Relaxed structures from a DFT study of the reaction SiCl4(g) → SiCl3* + Cl* (dissociative adsorption) at the two atoms of one dimer (bare Si and bare Si) on otherwise Cl-covered Si(001)-2×1

They can include metastable forms, forms that only their symmetry keeps from distorting, and reference structures, such as a clean host or a free molecule. Many lattices were held, and may come from another functional. Learned potentials proposed many of the starting structures, and made any amorphous part.

A slab (18 Cl, 32 H and 113 Si atoms), relaxed in r2SCAN+rVV10 with the first 64 atoms held:
163
Lattice="15.3748 0 0 0 15.3748 0 0 0 27.5" pbc="T T F"
H 1.922 0.789 6
H 5.766 0.789 6
H 9.609 0.789 6
H 13.453 0.789 6
H 1.922 3.055 6
H 5.766 3.055 6
H 9.609 3.055 6
H 13.453 3.055 6
H 1.922 4.633 6
H 5.766 4.633 6
H 9.609 4.633 6
H 13.453 4.633 6
H 1.922 6.899 6
H 5.766 6.899 6
H 9.609 6.899 6
H 13.453 6.899 6
H 1.922 8.476 6
H 5.766 8.476 6
H 9.609 8.476 6
H 13.453 8.476 6
H 1.922 10.742 6
H 5.766 10.742 6
H 9.609 10.742 6
H 13.453 10.742 6
H 1.922 12.32 6
H 5.766 12.32 6
H 9.609 12.32 6
H 13.453 12.32 6
H 1.922 14.586 6
H 5.766 14.586 6
H 9.609 14.586 6
H 13.453 14.586 6
Si 1.922 1.922 6.968
Si 5.766 1.922 6.968
Si 9.609 1.922 6.968
Si 13.453 1.922 6.968
Si 1.922 5.766 6.968
Si 5.766 5.766 6.968
Si 9.609 5.766 6.968
Si 13.453 5.766 6.968
Si 1.922 9.609 6.968
Si 5.766 9.609 6.968
Si 9.609 9.609 6.968
Si 13.453 9.609 6.968
Si 1.922 13.453 6.968
Si 5.766 13.453 6.968
Si 9.609 13.453 6.968
Si 13.453 13.453 6.968
Si 0 1.922 8.327
Si 3.844 1.922 8.327
Si 7.687 1.922 8.327
Si 11.531 1.922 8.327
Si 0 5.766 8.327
Si 3.844 5.766 8.327
Si 7.687 5.766 8.327
Si 11.531 5.766 8.327
Si 0 9.609 8.327
Si 3.844 9.609 8.327
Si 7.687 9.609 8.327
Si 11.531 9.609 8.327
Si 0 13.453 8.327
Si 3.844 13.453 8.327
Si 7.687 13.453 8.327
Si 11.531 13.453 8.327
Si 3.872 0 9.681
Si 7.653 0 9.68
Si 11.56 0 9.68
Si 15.344 0 9.683
Si 3.879 3.846 9.687
Si 7.654 3.843 9.681
Si 11.565 3.842 9.677
Si 15.344 3.845 9.685
Si 3.877 7.687 9.685
Si 7.653 7.687 9.685
Si 11.552 7.687 9.685
Si 15.343 7.688 9.683
Si 3.879 11.529 9.687
Si 7.655 11.532 9.68
Si 11.565 11.532 9.677
Si 15.344 11.53 9.685
Si 9.612 3.838 10.947
Si 9.613 11.536 10.946
Si 1.921 0.001 10.961
Si 9.606 -0.001 10.954
Si 1.923 3.845 10.961
Si 1.922 7.688 10.96
Si 9.602 7.687 10.97
Si 1.923 11.531 10.961
Si 5.761 0 11.114
Si 13.45 0 11.114
Si 13.449 3.846 11.119
Si 5.77 3.853 11.127
Si 5.764 7.687 11.125
Si 13.446 7.687 11.112
Si 5.771 11.522 11.126
Si 13.449 11.529 11.119
Si 1.92 1.923 12.283
Si 9.603 1.92 12.268
Si 1.922 5.767 12.283
Si 9.572 5.751 12.276
Si 1.922 9.608 12.282
Si 9.573 9.623 12.276
Si 1.92 13.453 12.282
Si 9.603 13.454 12.269
Si 5.76 1.923 12.51
Si 13.448 1.922 12.511
Si 5.792 5.773 12.534
Si 13.446 5.774 12.516
Si 5.792 9.602 12.533
Si 13.446 9.601 12.516
Si 5.76 13.453 12.509
Si 13.447 13.453 12.511
Si 7.777 1.928 13.75
Si 7.776 13.447 13.75
Si 0.088 1.922 13.758
Si 3.747 1.922 13.767
Si 11.427 1.919 13.751
Si 11.418 5.749 13.754
Si 0.09 5.767 13.765
Si 3.757 5.766 13.757
Si 7.802 5.849 13.81
Si 7.802 9.525 13.809
Si 0.09 9.606 13.764
Si 3.758 9.61 13.756
Si 11.418 9.628 13.756
Si 0.087 13.452 13.757
Si 3.747 13.454 13.765
Si 11.427 13.456 13.754
Si 10.477 7.689 14.682
Si 0.701 -0.001 14.969
Si 3.12 0 14.978
Si 8.384 0 14.959
Si 10.801 0.001 14.97
Si 0.707 3.843 14.971
Si 3.127 3.849 14.972
Si 10.79 3.833 14.961
Si 8.369 3.864 14.953
Si 0.726 7.687 14.973
Si 3.143 7.688 14.966
Si 0.708 11.531 14.969
Si 3.127 11.527 14.971
Si 8.366 11.51 14.953
Si 10.786 11.543 14.964
Si 8.205 7.688 15.285
Cl 3.807 0.002 16.918
Cl 11.491 0.005 16.911
Cl 7.656 3.802 16.891
Cl 11.561 3.82 16.875
Cl 15.37 3.844 16.904
Cl 3.823 3.852 16.91
Cl 0.049 7.688 16.924
Cl 3.866 7.69 16.896
Cl 3.822 11.529 16.908
Cl 15.37 11.529 16.902
Cl 7.651 11.566 16.89
Cl 11.55 11.557 16.882
Cl 7.666 15.373 16.889
Cl 15.354 15.373 16.897
Cl 11.84 7.698 17.013
Cl 9.567 6.043 18.789
Si 10.702 7.691 18.757
Cl 9.563 9.336 18.804
Cl 12.055 7.687 20.246

A slab (18 Cl, 32 H and 113 Si atoms), relaxed in r2SCAN+rVV10 with the first 64 atoms held:
163
Lattice="15.3748 0 0 0 15.3748 0 0 0 27.5" pbc="T T F"
H 1.922 0.789 6
H 5.766 0.789 6
H 9.609 0.789 6
H 13.453 0.789 6
H 1.922 3.055 6
H 5.766 3.055 6
H 9.609 3.055 6
H 13.453 3.055 6
H 1.922 4.633 6
H 5.766 4.633 6
H 9.609 4.633 6
H 13.453 4.633 6
H 1.922 6.899 6
H 5.766 6.899 6
H 9.609 6.899 6
H 13.453 6.899 6
H 1.922 8.476 6
H 5.766 8.476 6
H 9.609 8.476 6
H 13.453 8.476 6
H 1.922 10.742 6
H 5.766 10.742 6
H 9.609 10.742 6
H 13.453 10.742 6
H 1.922 12.32 6
H 5.766 12.32 6
H 9.609 12.32 6
H 13.453 12.32 6
H 1.922 14.586 6
H 5.766 14.586 6
H 9.609 14.586 6
H 13.453 14.586 6
Si 1.922 1.922 6.968
Si 5.766 1.922 6.968
Si 9.609 1.922 6.968
Si 13.453 1.922 6.968
Si 1.922 5.766 6.968
Si 5.766 5.766 6.968
Si 9.609 5.766 6.968
Si 13.453 5.766 6.968
Si 1.922 9.609 6.968
Si 5.766 9.609 6.968
Si 9.609 9.609 6.968
Si 13.453 9.609 6.968
Si 1.922 13.453 6.968
Si 5.766 13.453 6.968
Si 9.609 13.453 6.968
Si 13.453 13.453 6.968
Si 0 1.922 8.327
Si 3.844 1.922 8.327
Si 7.687 1.922 8.327
Si 11.531 1.922 8.327
Si 0 5.766 8.327
Si 3.844 5.766 8.327
Si 7.687 5.766 8.327
Si 11.531 5.766 8.327
Si 0 9.609 8.327
Si 3.844 9.609 8.327
Si 7.687 9.609 8.327
Si 11.531 9.609 8.327
Si 0 13.453 8.327
Si 3.844 13.453 8.327
Si 7.687 13.453 8.327
Si 11.531 13.453 8.327
Si 3.87 0 9.68
Si 7.652 0 9.677
Si 11.57 0 9.673
Si 15.346 0 9.684
Si 3.88 3.848 9.689
Si 7.651 3.844 9.68
Si 11.557 3.846 9.681
Si 15.348 3.841 9.678
Si 3.877 7.687 9.69
Si 7.655 7.688 9.688
Si 11.552 7.687 9.688
Si 15.343 7.687 9.685
Si 3.881 11.526 9.69
Si 7.653 11.531 9.681
Si 11.559 11.529 9.681
Si 15.349 11.533 9.679
Si 9.615 0.001 10.934
Si 1.923 3.841 10.96
Si 9.599 3.849 10.955
Si 1.921 7.686 10.965
Si 9.601 7.689 10.978
Si 1.925 11.53 10.962
Si 9.602 11.527 10.955
Si 1.923 15.373 10.965
Si 5.759 0 11.11
Si 13.454 0 11.114
Si 13.454 3.836 11.101
Si 5.773 3.857 11.134
Si 5.77 7.687 11.135
Si 13.447 7.688 11.115
Si 5.774 11.517 11.134
Si 13.456 11.539 11.102
Si 1.923 1.921 12.285
Si 9.615 1.916 12.252
Si 1.918 5.761 12.283
Si 9.584 5.759 12.293
Si 1.92 9.609 12.285
Si 9.591 9.617 12.295
Si 1.924 13.45 12.286
Si 9.616 13.461 12.25
Si 5.757 1.921 12.507
Si 13.449 1.922 12.507
Si 13.447 5.75 12.492
Si 13.449 9.625 12.494
Si 5.76 13.453 12.507
Si 13.451 13.452 12.507
Si 5.786 5.78 12.554
Si 5.789 9.595 12.555
Si 7.788 1.911 13.718
Si 11.428 1.923 13.746
Si 11.432 5.732 13.729
Si 11.437 9.642 13.736
Si 7.791 13.463 13.718
Si 11.429 13.455 13.741
Si 0.088 1.919 13.757
Si 3.749 1.922 13.772
Si 0.075 5.755 13.751
Si 3.746 5.761 13.767
Si 7.804 5.789 13.844
Si 0.077 9.616 13.754
Si 3.75 9.607 13.77
Si 7.809 9.588 13.842
Si 3.751 13.45 13.772
Si 0.089 13.451 13.76
Si 8.398 0 14.949
Si 0.679 7.684 14.949
Si 3.081 7.683 14.947
Si 10.93 7.684 14.915
Si 10.813 0 14.954
Si 0.698 3.841 14.969
Si 3.115 3.843 14.981
Si 8.374 3.806 14.97
Si 10.808 3.828 14.983
Si 0.705 11.529 14.973
Si 3.122 11.526 14.98
Si 8.381 11.57 14.975
Si 10.817 11.551 14.984
Si 0.705 15.373 14.971
Si 3.125 15.373 14.98
Si 8.504 7.69 15.113
Cl 12.025 7.657 16.662
Cl 7.484 3.641 16.819
Cl 7.477 11.738 16.817
Cl 11.505 0.005 16.891
Cl 3.781 3.846 16.926
Cl 11.588 3.773 16.885
Cl 15.362 3.84 16.898
Cl 0.087 7.679 16.916
Cl 3.62 7.665 16.926
Cl 0.011 11.523 16.908
Cl 3.793 11.512 16.924
Cl 11.643 11.632 16.866
Cl 3.817 15.372 16.918
Cl 7.691 15.372 16.879
Cl 15.363 15.373 16.899
Si 8.362 7.736 17.473
Cl 9.419 9.347 18.128
Cl 9.3 6.088 18.21
Cl 6.514 7.839 18.292

A slab (18 Cl, 32 H and 113 Si atoms), relaxed in r2SCAN+rVV10 with the first 64 atoms held:
163
Lattice="15.3748 0 0 0 15.3748 0 0 0 27.5" pbc="T T F"
H 1.922 0.789 6
H 5.766 0.789 6
H 9.609 0.789 6
H 13.453 0.789 6
H 1.922 3.055 6
H 5.766 3.055 6
H 9.609 3.055 6
H 13.453 3.055 6
H 1.922 4.633 6
H 5.766 4.633 6
H 9.609 4.633 6
H 13.453 4.633 6
H 1.922 6.899 6
H 5.766 6.899 6
H 9.609 6.899 6
H 13.453 6.899 6
H 1.922 8.476 6
H 5.766 8.476 6
H 9.609 8.476 6
H 13.453 8.476 6
H 1.922 10.742 6
H 5.766 10.742 6
H 9.609 10.742 6
H 13.453 10.742 6
H 1.922 12.32 6
H 5.766 12.32 6
H 9.609 12.32 6
H 13.453 12.32 6
H 1.922 14.586 6
H 5.766 14.586 6
H 9.609 14.586 6
H 13.453 14.586 6
Si 1.922 1.922 6.968
Si 5.766 1.922 6.968
Si 9.609 1.922 6.968
Si 13.453 1.922 6.968
Si 1.922 5.766 6.968
Si 5.766 5.766 6.968
Si 9.609 5.766 6.968
Si 13.453 5.766 6.968
Si 1.922 9.609 6.968
Si 5.766 9.609 6.968
Si 9.609 9.609 6.968
Si 13.453 9.609 6.968
Si 1.922 13.453 6.968
Si 5.766 13.453 6.968
Si 9.609 13.453 6.968
Si 13.453 13.453 6.968
Si 0 1.922 8.327
Si 3.844 1.922 8.327
Si 7.687 1.922 8.327
Si 11.531 1.922 8.327
Si 0 5.766 8.327
Si 3.844 5.766 8.327
Si 7.687 5.766 8.327
Si 11.531 5.766 8.327
Si 0 9.609 8.327
Si 3.844 9.609 8.327
Si 7.687 9.609 8.327
Si 11.531 9.609 8.327
Si 0 13.453 8.327
Si 3.844 13.453 8.327
Si 7.687 13.453 8.327
Si 11.531 13.453 8.327
Si 3.872 0 9.682
Si 7.655 0 9.682
Si 11.559 0 9.683
Si 15.342 0 9.684
Si 3.879 3.845 9.686
Si 7.654 3.842 9.679
Si 11.568 3.84 9.674
Si 15.347 3.844 9.684
Si 3.877 7.687 9.685
Si 7.656 7.688 9.686
Si 11.551 7.688 9.687
Si 15.344 7.687 9.684
Si 3.88 11.529 9.687
Si 7.655 11.532 9.68
Si 11.568 11.534 9.675
Si 15.347 11.531 9.684
Si 9.616 3.832 10.939
Si 9.615 11.545 10.941
Si 9.606 0.001 10.961
Si 1.924 3.842 10.962
Si 1.922 7.685 10.961
Si 9.603 7.689 10.977
Si 1.924 11.529 10.962
Si 1.92 15.373 10.961
Si 5.763 -0.001 11.114
Si 13.45 0.001 11.118
Si 13.452 3.842 11.115
Si 5.77 3.85 11.126
Si 5.765 7.688 11.124
Si 13.447 7.687 11.113
Si 5.771 11.523 11.127
Si 13.452 11.532 11.115
Si 1.921 1.92 12.283
Si 9.605 1.924 12.275
Si 9.581 5.742 12.271
Si 1.923 5.764 12.283
Si 1.923 9.607 12.283
Si 9.581 9.634 12.275
Si 1.921 13.451 12.282
Si 9.603 13.454 12.277
Si 5.762 1.921 12.51
Si 13.449 1.923 12.516
Si 5.782 5.772 12.531
Si 13.453 5.767 12.51
Si 5.785 9.602 12.535
Si 13.453 9.607 12.511
Si 5.763 13.453 12.512
Si 13.45 13.452 12.514
Si 0.091 1.922 13.761
Si 3.749 1.92 13.765
Si 7.776 1.924 13.755
Si 11.43 1.925 13.762
Si 11.434 5.726 13.758
Si 0.092 5.764 13.763
Si 3.753 5.767 13.763
Si 7.799 5.819 13.794
Si 0.093 9.61 13.763
Si 3.753 9.606 13.763
Si 7.802 9.554 13.802
Si 11.436 9.65 13.762
Si 7.776 13.448 13.762
Si 0.091 13.451 13.762
Si 3.748 13.452 13.764
Si 11.43 13.458 13.758
Si 10.455 7.688 14.545
Si 0.706 -0.001 14.972
Si 3.125 -0.002 14.977
Si 8.39 0.001 14.967
Si 10.808 0.003 14.971
Si 0.712 3.842 14.975
Si 3.131 3.844 14.974
Si 10.78 3.83 14.983
Si 8.361 3.855 14.965
Si 0.705 7.687 14.975
Si 3.126 7.686 14.976
Si 0.713 11.532 14.976
Si 3.131 11.528 14.972
Si 8.37 11.517 14.975
Si 10.788 11.552 14.979
Si 8.253 7.683 15.199
Cl 7.688 0.006 16.901
Cl 11.506 0.015 16.908
Cl 15.363 -0.001 16.9
Cl 0.012 3.84 16.91
Cl 3.832 3.841 16.908
Cl 7.643 3.837 16.895
Cl 11.511 3.863 16.908
Cl 3.842 7.683 16.908
Cl 15.347 7.685 16.901
Cl 0.014 11.531 16.912
Cl 3.838 11.526 16.905
Cl 7.676 11.52 16.913
Cl 11.548 11.557 16.894
Cl 3.821 15.37 16.913
Cl 9.971 9.12 18.761
Cl 6.893 7.933 18.941
Cl 9.482 5.899 19.23
Si 8.778 7.746 19.646
Cl 8.785 8.039 21.645
